Relaxed structures: amorphous SiO2/HfO2 with an oxide layer of 75% W and 25% Mg

Each slab has the added oxide between SiO2 below and HfO2 above. Learned potentials melted, quenched and relaxed it. DFT then relaxed only its middle, for up to 12 steps.

A slab (Hf24Mg2O116Si24W6), relaxed in r2SCAN:
172
Lattice="10.5 0 0 0 10.5 0 0 0 30" pbc="T T F"
O 1.223 1.496 5.31
O 0.797 4.043 5.303
O 8.543 4.627 5.279
O 10.306 6.548 5.301
O 5.775 4.204 5.54
O 3.434 2.932 5.595
O 0.224 9.252 5.639
Si 10.056 5 5.784
Si 1.808 2.898 5.919
Si 1.114 0.074 6.092
Si 7.151 4.893 6.103
O 6.842 6.506 6.135
O 2.092 7.518 6.131
O 2.669 10.062 6.145
Si 0.482 7.724 6.183
O 4.549 8.046 6.441
Si 4.738 3.371 6.497
Si 3.081 8.616 6.779
Si 5.918 7.465 7.072
O 5.706 2.26 7.268
O 10.038 4.964 7.415
O 0.391 0.531 7.46
O 8.363 1.619 7.645
O 1.788 3.089 7.557
O 7.397 4.171 7.55
O 6.677 8.809 7.554
O 4.088 4.281 7.694
O 0.072 7.45 7.759
Si 7.131 2.637 8.034
Si 9.507 0.617 8.267
O 2.691 8.867 8.344
Si 2.647 4.184 8.429
O 1.87 5.605 8.419
Si 0.286 5.98 8.439
O 5.611 6.534 8.365
O 8.942 9.605 8.372
Si 7.537 9.067 8.9
O 6.678 10.358 9.385
O 6.787 2.406 9.628
O 10.002 1.204 9.723
O 4.309 1.53 9.686
O 7.54 7.674 9.748
O 2.713 3.698 9.935
O 10.175 5.765 9.886
Si 6.079 6.88 9.911
Si 5.87 1.11 10.028
Si 2.418 8.921 9.964
O 1.052 9.729 10.26
O 5.85 5.451 10.644
Si 3.326 2.401 10.668
O 2.339 7.463 10.686
Si 0.587 0.685 10.82
O 5.334 8.054 10.779
O 3.51 9.726 10.86
O 1.972 1.562 11.121
Si 10.171 5.13 11.381
O 5.715 0.414 11.491
Si 4.947 9.46 11.53
O 10.282 3.581 11.629
O 4.415 3.155 11.679
Si 4.992 4.697 11.833
O 8.707 5.695 11.947
O 3.65 5.583 12.017
Si 2.355 6.543 12.018
O 10.205 0.491 12.208
O 0.924 5.856 12.168
O 6.055 4.706 13.073
O 5.079 9.245 13.128
Mg 10.09 2.722 13.335
O 6.908 7.358 13.409
O 7.771 9.976 13.378
O 2.602 7.329 13.476
Si 9.391 10.419 13.544
W 7.851 5.431 13.593
O 8.541 3.858 13.854
O 10.073 9.023 14.022
O 9.293 6.488 14.316
W 6.535 8.89 14.287
O 9.461 1.186 14.505
O 0.767 2.805 14.908
O 3.943 5.161 15.045
W 3.454 6.833 15.056
Si 9.48 7.908 15.058
O 4.927 7.782 15.226
O 7.079 5.526 15.302
Mg 5.587 4.084 15.444
O 7.974 8.399 15.537
O 5.139 2.16 15.557
O 5.963 10.087 15.637
W 0.285 1.749 16.274
O 2.332 7.017 16.412
O 10.352 7.8 16.417
O 10.257 10.488 16.547
O 9.75 5.401 16.826
W 5.681 1.053 16.86
O 1.884 1.806 17.117
O 7.277 1.534 17.152
O 6.185 4.343 17.312
Hf 7.541 5.848 17.264
O 9.808 2.708 17.4
O 1.917 4.681 17.48
W 0.726 6.04 17.59
O 6.036 7.071 17.619
Hf 9.909 9.133 18.035
O 4.754 2.238 18.124
O 5.246 10.2 18.299
Hf 2.858 2.978 18.597
O 8.402 7.305 18.605
O 0.88 7.696 18.691
O 8.12 9.839 18.819
Hf 6.503 8.432 18.926
O 0.709 10.272 18.91
O 8.003 4.669 18.958
Hf 6.075 3.602 19.193
O 0.22 5.423 19.205
Hf 9.782 3.523 19.409
O 4.103 4.446 19.43
O 1.215 2.909 19.722
O 4.442 8.166 19.691
O 3.039 1.255 19.86
O 6.976 2.056 19.945
Hf 4.256 10.131 20.169
O 9.615 1.773 20.313
Hf 8.038 0.491 20.517
Hf 0.973 0.827 20.479
Hf 8.286 6.13 20.544
Hf 4.585 6.22 20.521
O 6.527 7.177 20.525
O 2.637 6.391 20.792
Hf 1.145 7.637 20.779
O 6.141 4.721 20.939
O 6.185 9.935 20.888
O 9.761 7.27 21.035
O 2.386 9.491 21.001
O 9.408 4.452 21.098
O 9.81 9.929 21.081
O 0.913 0.595 22.638
O 4.419 0.592 22.633
O 7.924 0.592 22.633
O 0.923 5.847 22.647
O 4.429 5.846 22.638
O 7.923 5.845 22.642
O 0.92 3.321 22.836
O 4.423 3.318 22.823
O 7.923 3.317 22.832
O 0.918 8.567 22.839
O 4.419 8.566 22.832
O 7.923 8.564 22.834
Hf 2.674 4.437 23.122
Hf 6.173 4.436 23.12
Hf 9.671 4.437 23.128
Hf 2.669 9.684 23.121
Hf 6.171 9.68 23.115
Hf 9.669 9.684 23.122
Hf 0.919 1.849 24.222
Hf 4.421 1.849 24.214
Hf 7.92 1.844 24.219
Hf 0.92 7.1 24.232
Hf 4.422 7.098 24.225
Hf 7.921 7.097 24.228
O 2.669 0.557 24.589
O 6.172 0.553 24.584
O 9.667 0.554 24.595
O 2.674 2.997 24.644
O 6.168 2.994 24.645
O 2.679 5.805 24.597
O 6.172 5.802 24.598
O 9.67 5.804 24.604
O 6.17 8.246 24.648
O 9.668 2.996 24.652
O 2.67 8.248 24.652
O 9.668 8.248 24.656

A slab (Hf24Mg2O116Si24W6), relaxed in r2SCAN:
172
Lattice="10.5 0 0 0 10.5 0 0 0 30" pbc="T T F"
O 5.078 5.465 5.242
O 4.267 8.167 5.188
O 4.216 2.88 5.316
O 3.462 0.288 5.431
O 9.48 2.924 5.628
O 1.594 2.156 5.71
O 6.843 3.628 5.68
O 1.657 8.867 5.827
Si 5.261 3.991 5.941
Si 5.203 6.975 5.867
Si 3.259 9.254 5.938
Si 3.172 1.799 5.987
O 6.788 7.422 5.97
O 10.28 0.239 6.063
O 8.656 5.58 6.151
O 9.494 8.159 6.199
Si 0.085 1.847 6.259
Si 8.335 3.964 6.255
Si 8.275 7.118 6.631
Si 0.212 9.227 6.55
O 4.516 6.729 7.307
O 3.715 9.208 7.509
O 3.427 1.845 7.598
O 4.916 3.97 7.554
O 8.313 3.641 7.835
O 0.013 2.103 7.861
O 0.502 9.185 8.169
O 8.092 7.309 8.251
Si 3.869 7.798 8.306
Si 4.4 2.756 8.527
Si 9.313 2.744 8.729
O 2.362 7.375 8.734
O 5.733 1.923 8.922
Si 1.108 8.188 9.264
O 8.293 1.626 9.383
O 10.473 7.092 9.568
O 3.633 3.395 9.748
Si 8.87 7.244 9.689
O 4.519 7.87 9.774
O 9.876 3.536 10.006
Si 6.891 2.102 10.079
O 5.948 5.958 10.349
O 8.474 5.883 10.443
O 7.019 3.661 10.499
O 1.585 9.123 10.467
O 8.615 8.569 10.617
Si 4.685 6.737 10.934
Si 7.158 5.164 11.001
Si 3.092 4.021 11.116
O 1.498 4.134 11.096
O 3.612 5.542 11.272
O 6.66 1.387 11.532
W 10.382 3.497 11.82
Si 1.561 9.378 12.05
O 8.983 2.291 12.236
O 3.4 2.849 12.229
Si 8.955 8.918 12.182
O 2.103 0.398 12.259
O 4.953 7.514 12.297
O 0.024 9.152 12.5
O 7.123 5.322 12.623
Si 7.783 1.285 12.734
O 9.93 4.903 12.657
O 8.227 10.242 12.711
O 2.513 8.338 12.809
Si 2.376 1.809 12.964
O 0.928 2.545 13.038
O 8.425 7.656 13.026
Si 4.047 8.304 13.406
Si 7.614 6.447 13.675
O 4.618 9.736 13.699
O 7.479 1.693 14.292
O 2.86 1.62 14.497
O 6.431 7.01 14.588
O 8.687 5.748 14.717
O 3.958 7.402 14.773
O 3.556 4.191 14.933
O 0.966 6.569 14.903
O 5.148 1.814 15.347
Si 3.788 2.696 15.323
Mg 4.372 10.38 15.423
Mg 2.927 5.954 15.457
W 10.231 5.563 15.609
O 0.252 3.812 15.668
O 6.896 4.09 15.683
W 7.002 2.438 16.033
W 5.556 7.3 16.241
O 2.534 9.997 16.297
O 5.385 9.047 16.592
O 0.859 1.698 16.676
O 3.231 2.584 16.941
O 1.762 5.229 16.94
O 8.494 2.251 17.05
O 4.22 6.301 17.093
O 6.89 6.708 17.141
W 1.492 3.506 17.243
O 9.714 6.012 17.238
O 10.371 9.432 17.183
W 1.216 0.045 17.328
O 5.968 2.333 17.59
O 0.194 3.562 18.475
O 2.325 0.129 18.873
Hf 4.455 2.553 18.853
O 2.621 3.807 18.916
O 10.436 0.7 18.991
O 5.246 4.398 18.995
O 7.887 0.55 19.141
O 2.693 7.687 19.14
O 5.211 7.753 19.133
O 4.925 0.572 19.169
Hf 9.021 2.292 19.198
O 8.16 4.205 19.169
Hf 9.133 6.09 19.24
O 10.423 7.709 19.187
O 7.976 7.781 19.156
Hf 4.109 6.066 19.284
Hf 9.274 9.406 19.439
Hf 4.006 9.337 19.549
O 0.227 5.632 20.457
Hf 6.514 0.676 20.624
O 5.508 2.507 20.633
Hf 1.424 3.986 20.636
Hf 6.645 4.244 20.578
Hf 1.334 7.566 20.58
Hf 1.288 0.702 20.667
O 0.111 2.444 20.741
Hf 6.623 7.706 20.656
O 5.481 5.97 20.853
O 0.216 9.453 20.881
O 2.692 2.275 21.027
O 7.96 2.36 21.01
O 2.749 5.796 20.952
O 8.01 5.972 21.046
O 5.459 9.411 20.988
O 2.736 9.418 21.107
O 8.012 9.41 21.099
O 1.596 0.635 22.724
O 6.845 0.632 22.724
O 1.595 4.133 22.726
O 6.843 4.134 22.726
O 1.595 7.634 22.723
O 6.846 7.63 22.723
O 4.123 0.634 22.925
O 9.375 0.631 22.924
O 4.123 4.137 22.924
O 9.373 4.128 22.925
O 4.124 7.635 22.922
O 9.374 7.632 22.922
Hf 3.013 2.385 23.209
Hf 8.262 2.38 23.21
Hf 3.012 5.886 23.209
Hf 8.263 5.881 23.208
Hf 3.013 9.383 23.209
Hf 8.264 9.382 23.209
Hf 0.351 0.63 24.311
Hf 5.598 0.632 24.311
Hf 0.349 4.129 24.311
Hf 5.598 4.134 24.312
Hf 0.348 7.63 24.31
Hf 5.601 7.632 24.31
O 1.647 2.381 24.682
O 4.453 2.386 24.737
O 6.893 2.382 24.68
O 9.705 2.379 24.736
O 1.647 5.884 24.682
O 4.456 5.886 24.736
O 6.897 5.885 24.683
O 9.706 5.88 24.733
O 1.647 9.382 24.682
O 4.455 9.383 24.735
O 6.896 9.385 24.68
O 9.705 9.38 24.735

A slab (Hf24Mg2O116Si24W6), relaxed in r2SCAN:
172
Lattice="10.5 0 0 0 10.5 0 0 0 30" pbc="T T F"
O 6.141 0.869 5.18
O 4.824 8.987 5.301
O 6.362 3.542 5.406
O 5.346 5.989 5.358
O 8.602 1.873 5.467
O 3.577 0.885 5.8
Si 7.016 2.098 5.807
Si 4.957 0.007 5.908
O 0.947 1.643 5.941
O 10.083 3.88 5.929
O 1.465 5.712 6.034
O 9.335 6.486 5.991
Si 5.143 7.518 5.968
Si 9.977 2.309 6.276
Si 5.979 4.816 6.336
O 6.708 7.78 6.448
Si 10.425 5.354 6.486
Si 2.174 0.802 6.621
O 1.809 9.721 6.592
O 3.753 7.246 6.831
Si 7.979 6.825 6.866
O 7.331 5.355 7.055
Si 2.366 6.455 7.185
O 6.782 2.084 7.419
O 5.356 10.391 7.505
O 5.014 4.557 7.617
O 1.222 7.476 7.73
O 9.706 1.882 7.822
Si 1.21 9.049 7.94
O 10.347 5.186 8.101
O 2.41 1.189 8.217
O 8.545 7.534 8.186
O 10.334 9.829 8.215
Si 6.513 0.741 8.276
O 2.702 5.34 8.312
O 7.905 10.429 8.295
Si 9.359 0.531 8.656
Si 4.13 4.897 8.933
O 2.203 9.435 9.252
O 3.997 3.426 9.603
Si 8.009 6.717 9.611
Si 2.5 0.507 9.681
O 6.08 1.313 9.68
Si 10.492 5.366 9.703
O 7.4 5.134 9.804
O 4.674 6.066 9.904
O 9.333 0.804 10.242
Si 4.908 2.252 10.278
O 10.148 3.897 10.303
O 9.457 6.511 10.289
O 6.809 7.569 10.344
O 3.815 1.04 10.501
O 1.325 5.855 10.518
O 1.347 1.057 10.641
Si 5.586 6.738 11.079
O 5.862 3.196 11.225
Si 6.975 4.382 11.244
Si 10.456 0.886 11.403
Si 9.843 3.688 11.888
O 6.233 5.594 12.026
O 8.267 3.955 12.097
Si 1.248 5.947 12.146
O 4.646 7.503 12.164
O 10.193 2.18 12.336
O 0.015 10.026 12.264
O 0.262 4.769 12.688
O 2.757 5.724 12.688
O 0.712 7.396 12.67
O 7.158 1.351 12.755
Si 3.877 6.68 13.35
O 8.728 8.3 13.582
W 10.348 8.755 13.645
O 4.82 0.833 14.288
W 6.503 1.491 14.317
O 3.107 7.758 14.352
O 4.675 5.948 14.558
O 10.227 0.02 14.767
O 6.406 3.188 14.805
O 2.485 10.469 15.128
O 0.486 8.227 15.279
O 7.617 0.479 15.425
Mg 5.103 4.434 15.8
Si 9.171 0.599 15.856
W 3.741 1.015 16.027
O 3.952 2.767 15.972
W 3.696 7.238 16.057
O 8.202 7.536 16.085
O 9.453 2.174 16.158
O 1.402 3.451 16.156
O 5.337 8 16.321
Hf 1.102 9.731 16.545
O 3.298 5.666 16.759
O 5.121 0.361 16.914
O 2.579 8.294 16.924
O 9.636 10.263 17.149
W 0.069 3.278 17.192
O 9.615 4.798 17.197
O 6.224 5.68 17.172
W 6.96 7.435 17.221
O 2.406 0.758 17.386
O 6.995 8.986 18.226
O 0.227 1.936 18.598
O 1.001 9.564 18.737
O 0.893 4.221 18.822
O 4.301 4.206 18.93
O 7.845 6.735 18.858
O 7.695 1.223 18.98
O 0.791 6.694 19.01
O 4.342 6.716 19.001
O 4.245 9.422 19.002
Mg 9.539 0.312 19.104
O 4.309 1.445 19.117
O 7.77 4.192 19.07
Hf 5.951 0.189 19.163
Hf 6.005 5.258 19.329
Hf 9.546 5.392 19.267
Hf 2.615 5.452 19.263
Hf 2.68 0.09 19.356
O 9.393 9.172 20.251
Hf 0.71 8.145 20.378
Hf 7.792 2.658 20.455
Hf 0.72 2.809 20.486
Hf 4.267 2.847 20.511
Hf 4.294 8.047 20.497
Hf 7.767 8.075 20.512
O 2.5 3.97 20.685
O 9.604 3.995 20.706
O 6.121 9.234 20.666
O 6.01 3.874 20.791
O 2.486 9.135 20.793
O 2.369 1.419 20.868
O 6.043 1.383 20.938
O 9.58 1.446 20.923
O 2.59 6.632 20.904
O 6.083 6.638 20.898
O 9.465 6.699 20.908
O 0.771 2.556 22.591
O 4.264 2.558 22.589
O 7.772 2.555 22.588
O 0.77 7.805 22.586
O 4.264 7.808 22.586
O 7.772 7.806 22.584
O 0.774 0.029 22.781
O 4.272 0.033 22.78
O 7.774 0.031 22.782
O 0.775 5.278 22.782
O 4.272 5.282 22.781
O 7.774 5.279 22.776
Hf 2.522 1.15 23.074
Hf 6.024 1.148 23.072
Hf 9.524 1.147 23.073
Hf 2.522 6.399 23.072
Hf 6.025 6.397 23.067
Hf 9.525 6.396 23.069
Hf 0.774 3.812 24.175
Hf 4.272 3.815 24.172
Hf 7.775 3.814 24.169
Hf 0.773 9.061 24.171
Hf 4.272 9.064 24.17
Hf 7.774 9.06 24.169
O 2.522 2.522 24.546
O 6.022 2.523 24.54
O 9.524 2.52 24.544
O 2.52 7.772 24.542
O 6.023 7.771 24.535
O 9.522 7.769 24.538
O 2.525 4.965 24.602
O 6.026 4.963 24.596
O 9.522 4.963 24.598
O 2.524 10.214 24.6
O 6.023 10.212 24.599
O 9.524 10.21 24.6

A slab (Hf24Mg2O116Si24W6), relaxed in r2SCAN:
172
Lattice="10.5 0 0 0 10.5 0 0 0 30" pbc="T T F"
O 1.266 4.502 5.223
O 0.423 7.21 5.332
O 9.204 5.132 5.4
O 2.024 1.841 5.548
O 6.231 4.824 5.588
O 1.295 9.807 5.616
O 7.524 7.031 5.657
O 6.347 9.361 5.738
Si 0.225 5.643 5.787
O 9.134 9.117 5.771
O 3.734 3.728 5.932
Si 7.704 5.474 5.994
Si 2.143 3.384 6.052
Si 0.193 8.676 6.056
O 3.873 10.435 6.14
Si 7.675 8.526 6.218
Si 2.305 0.413 6.282
Si 4.957 4.532 6.616
Si 5.14 9.681 6.813
O 4.251 5.845 7.255
O 0.579 5.734 7.381
O 7.866 5.01 7.543
O 1.551 3.405 7.594
O 4.654 8.32 7.552
O 0.396 8.59 7.648
O 5.615 3.677 7.833
O 7.579 8.41 7.844
O 2.048 0.667 7.865
O 5.914 10.472 8.015
O 7.849 2.363 8.282
Si 4.088 7.032 8.342
Si 7.139 3.821 8.362
Si 1.022 4.642 8.506
O 2.556 7.418 8.693
Si 7.001 9.549 8.838
Si 1.189 8.236 8.996
O 8.187 0.037 9.32
O 5.336 6.587 9.354
Si 2.134 0.504 9.459
O 2.337 4.783 9.502
O 10.202 4.758 9.512
O 3.704 0.702 9.746
Si 7.697 1.53 9.687
O 1.612 9.525 9.838
O 6.928 4.399 9.864
O 0.171 7.355 9.879
O 6.156 1.692 10.126
Si 6.581 5.947 10.228
O 8.141 6.546 10.201
O 6.28 9.102 10.229
Si 9.719 6.136 10.27
O 1.271 1.497 10.372
Si 4.676 1.51 10.741
O 8.6 2.074 10.892
O 4.072 3.042 10.922
Si 2.905 4.231 10.948
O 4.303 8.16 11.602
O 1.62 3.616 11.702
O 3.424 5.558 11.729
O 5.976 6.052 11.706
Si 5.496 9.3 11.661
O 4.967 0.364 11.926
Si 1.388 2.003 11.936
O 10.147 5.915 11.89
Si 4.529 6.646 12.224
Si 8.904 2.105 12.475
O 10.442 1.686 12.655
O 2.576 1.427 12.783
O 8.68 3.726 12.841
O 6.447 8.93 12.908
O 7.885 1.254 13.396
W 9.346 5.341 13.417
O 7.947 6.334 13.353
O 4.725 6.811 13.806
O 0.556 3.911 14.021
Mg 3.846 1.219 14.235
Hf 6.386 7.715 14.471
Si 7.231 1.624 14.886
O 5.632 1.79 14.9
O 9.934 6.03 14.988
O 2.941 10.079 15.09
O 8.223 2.864 15.316
O 2.976 2.503 15.426
W 1.433 3.525 15.482
O 6.709 5.906 15.546
O 8.176 8.186 15.653
O 2.013 5.107 15.928
O 5.76 8.863 15.939
O 0.646 8.649 15.969
O 7.716 0.681 16.303
W 2.249 9.351 16.514
O 0.166 2.926 16.61
Hf 9.743 7.348 16.576
O 3.039 7.739 16.737
Mg 4.343 3.166 16.928
O 4.655 5.179 16.903
Hf 7.202 9.386 17.109
O 1.154 0.462 17.158
Hf 8.725 2.495 17.164
W 6.657 5.51 17.279
O 7.069 3.682 17.368
O 8.46 5.914 17.55
O 3.745 10.168 17.641
Hf 2.979 5.87 17.678
O 0.653 6.258 17.889
O 8.98 8.643 18.11
O 6.296 7.091 18.299
O 5.106 2.077 18.363
O 2.71 3.915 18.354
O 1.598 9.146 18.59
O 9.666 1.13 18.7
O 9.3 3.771 18.756
O 6.128 10.082 18.76
W 0.919 0.457 18.982
W 4.538 0.373 19.106
O 2.583 1.271 19.078
O 5.731 4.845 19.062
Hf 9.97 5.663 19.336
O 3.291 6.759 19.465
O 7.589 1.989 20.134
O 8.203 6.785 20.112
Hf 5.921 3.025 20.182
Hf 2.692 3.108 20.212
Hf 9.11 8.62 20.192
Hf 9.458 2.587 20.34
Hf 6.262 6.265 20.263
Hf 2.147 8.113 20.255
O 0.837 1.872 20.383
O 0.354 7.211 20.372
O 3.779 9.62 20.36
O 4.384 1.608 20.608
O 0.435 4.385 20.625
O 0.451 9.822 20.578
O 3.964 4.23 20.799
O 7.268 4.574 20.822
O 7.684 9.668 20.791
O 2.286 3.162 22.349
O 9.286 3.157 22.349
O 2.281 8.408 22.349
O 5.79 3.154 22.352
O 5.788 8.405 22.354
O 9.278 8.408 22.352
O 2.284 5.685 22.535
O 5.783 5.679 22.542
O 9.282 5.682 22.539
O 2.287 0.432 22.55
O 5.787 0.429 22.557
O 9.284 0.433 22.553
Hf 0.533 4.567 22.827
Hf 4.032 4.565 22.833
Hf 7.534 4.563 22.833
Hf 0.533 9.818 22.838
Hf 4.034 9.818 22.845
Hf 7.535 9.815 22.846
Hf 2.287 1.904 23.935
Hf 5.788 1.9 23.939
Hf 9.288 1.903 23.937
Hf 2.283 7.148 23.928
Hf 5.785 7.146 23.933
Hf 9.283 7.147 23.931
O 0.535 3.193 24.3
O 4.034 3.192 24.305
O 7.538 3.191 24.307
O 0.529 8.438 24.303
O 4.029 8.436 24.307
O 7.532 8.435 24.312
O 0.538 0.752 24.366
O 4.036 0.752 24.371
O 7.538 0.75 24.374
O 0.534 5.997 24.355
O 4.031 5.997 24.359
O 7.533 5.995 24.359

A slab (Hf24Mg2O116Si24W6), relaxed in r2SCAN:
172
Lattice="10.5 0 0 0 10.5 0 0 0 30" pbc="T T F"
O 4.432 2.27 5.11
O 1.666 3.479 5.227
O 6.175 0.134 5.395
O 7.003 2.709 5.528
O 9.395 3.806 5.454
Si 5.783 1.675 5.837
Si 3.135 2.977 5.843
O 8.606 9.774 5.779
O 7.207 5.324 6.07
O 6.801 7.912 6.052
O 0.163 8.031 6.102
Si 0.353 3.848 6.178
Si 7.929 3.869 6.181
Si 7.053 9.508 6.221
O 0.58 0.2 6.335
O 3.737 4.37 6.408
Si 10.016 9.482 6.518
O 2.503 6.864 6.555
O 2.725 1.775 6.848
O 0.433 5.36 6.795
Si 6.63 6.561 6.957
Si 0.928 6.899 7.008
Si 3.577 5.791 7.154
O 5.041 6.431 7.246
Si 1.262 1.297 7.338
O 0.365 2.667 7.325
O 5.627 1.62 7.471
O 8.175 3.65 7.767
O 6.676 9.743 7.794
O 9.646 9.429 8.086
O 7.392 6.573 8.402
Si 6.426 0.661 8.529
O 2.892 5.455 8.585
O 0.65 7.372 8.563
O 1.536 0.612 8.767
O 7.923 1.244 8.792
Si 8.11 2.809 9.114
Si 10.287 8.543 9.302
O 5.697 0.315 9.915
O 6.76 3.255 9.948
O 9.437 3.041 10.015
Si 7.909 6.724 9.958
Si 3.086 5.576 10.136
O 9.027 7.891 10.082
Si 1.67 0.235 10.322
O 4.681 5.552 10.267
O 0.775 9.354 10.333
O 8.587 5.374 10.544
O 3.265 0.357 10.657
O 2.339 4.368 10.929
O 2.529 6.927 10.867
O 6.684 6.99 11.006
Si 4.791 0.597 11.216
Si 9.135 4.035 11.271
O 1.055 1.214 11.473
Si 6.483 3.215 11.565
Si 5.524 6.011 11.568
O 5.371 2.035 11.8
O 10.439 4.429 12.123
O 8.024 3.211 12.164
O 5.951 4.599 12.21
Si 1.532 4.418 12.329
Si 2.915 7.075 12.443
O 4.867 10.061 12.466
O 4.495 6.742 12.588
O 2.679 8.575 12.943
Si 1.514 1.537 13.004
O 8.755 9.992 13.116
O 1.907 3.099 13.173
O 2.007 5.811 13.156
O 2.723 0.619 13.522
Si 3.65 9.78 13.527
O 0.201 1.224 13.921
W 9.737 10.232 14.474
O 0.073 8.668 14.574
O 4.176 9.438 15.001
O 5.448 7.027 15.191
Mg 1.704 5.664 15.271
O 2.515 7.54 15.477
O 8.169 5.69 15.612
O 0.203 4.473 15.749
O 3.241 4.487 15.831
O 8.459 10.407 15.839
W 4.336 7.849 16.156
O 0.913 10.391 16.157
O 0.33 6.807 16.373
W 1.002 8.545 16.531
W 9.427 5.351 16.704
O 6.541 1.447 17.086
O 3.959 6.373 17.333
W 7.925 0.557 17.51
W 3.701 4.5 17.546
O 5.318 8.709 17.451
O 10.069 8.858 17.645
O 2.314 8.595 17.749
O 8.886 3.922 17.756
Mg 0.906 0.954 17.903
O 9.457 1.45 17.863
O 2.413 3.22 17.981
O 5.32 3.828 17.981
O 9.148 6.479 18.227
O 7.587 9.659 18.632
Hf 9.223 8.083 19.34
O 3.221 5.078 19.364
O 1.029 10.166 19.394
O 7.531 1.727 19.504
Hf 9.312 3.096 19.491
Hf 5.625 8.717 19.462
O 3.975 10.048 19.54
O 0.635 2.062 19.626
O 7.256 7.425 19.759
O 0.639 7.5 19.811
O 4.083 7.509 19.779
Hf 5.967 3.159 19.89
Hf 2.359 8.727 19.937
O 4.068 2.361 19.961
Hf 2.171 3.391 20.099
O 0.231 4.486 20.054
O 7.836 4.233 20.331
O 5.535 4.784 20.942
O 9.262 9.857 20.89
O 5.985 10.004 21.029
Hf 0.571 0.595 21.123
Hf 7.685 0.571 21.238
Hf 4.064 0.723 21.166
Hf 3.945 6.026 21.162
Hf 7.3 6.015 21.192
Hf 0.654 6.051 21.211
O 9.224 6.841 21.499
O 2.331 9.988 21.541
O 9.314 1.942 21.582
O 5.922 1.993 21.644
O 2.305 4.769 21.604
O 2.228 1.981 21.654
O 2.303 7.319 21.655
O 5.701 7.175 21.756
O 0.533 0.795 23.311
O 4.034 0.799 23.311
O 7.541 0.795 23.312
O 0.532 6.045 23.312
O 4.031 6.048 23.311
O 7.541 6.047 23.312
O 0.532 3.324 23.508
O 4.029 3.326 23.505
O 7.53 3.324 23.509
O 0.529 8.573 23.511
O 4.029 8.575 23.508
O 7.526 8.573 23.51
Hf 2.28 2.212 23.795
Hf 5.779 2.214 23.796
Hf 9.281 2.21 23.795
Hf 2.278 7.463 23.797
Hf 5.777 7.462 23.798
Hf 9.278 7.46 23.798
Hf 0.532 4.797 24.897
Hf 4.03 4.798 24.895
Hf 7.533 4.797 24.896
Hf 0.53 10.048 24.897
Hf 4.03 10.048 24.896
Hf 7.53 10.047 24.897
O 2.28 0.843 25.268
O 5.782 0.842 25.266
O 9.282 0.841 25.27
O 2.282 3.651 25.321
O 5.778 3.652 25.321
O 9.282 3.651 25.319
O 2.28 6.093 25.27
O 5.781 6.091 25.267
O 9.282 6.092 25.272
O 2.28 8.903 25.322
O 5.776 8.901 25.324
O 9.277 8.9 25.322
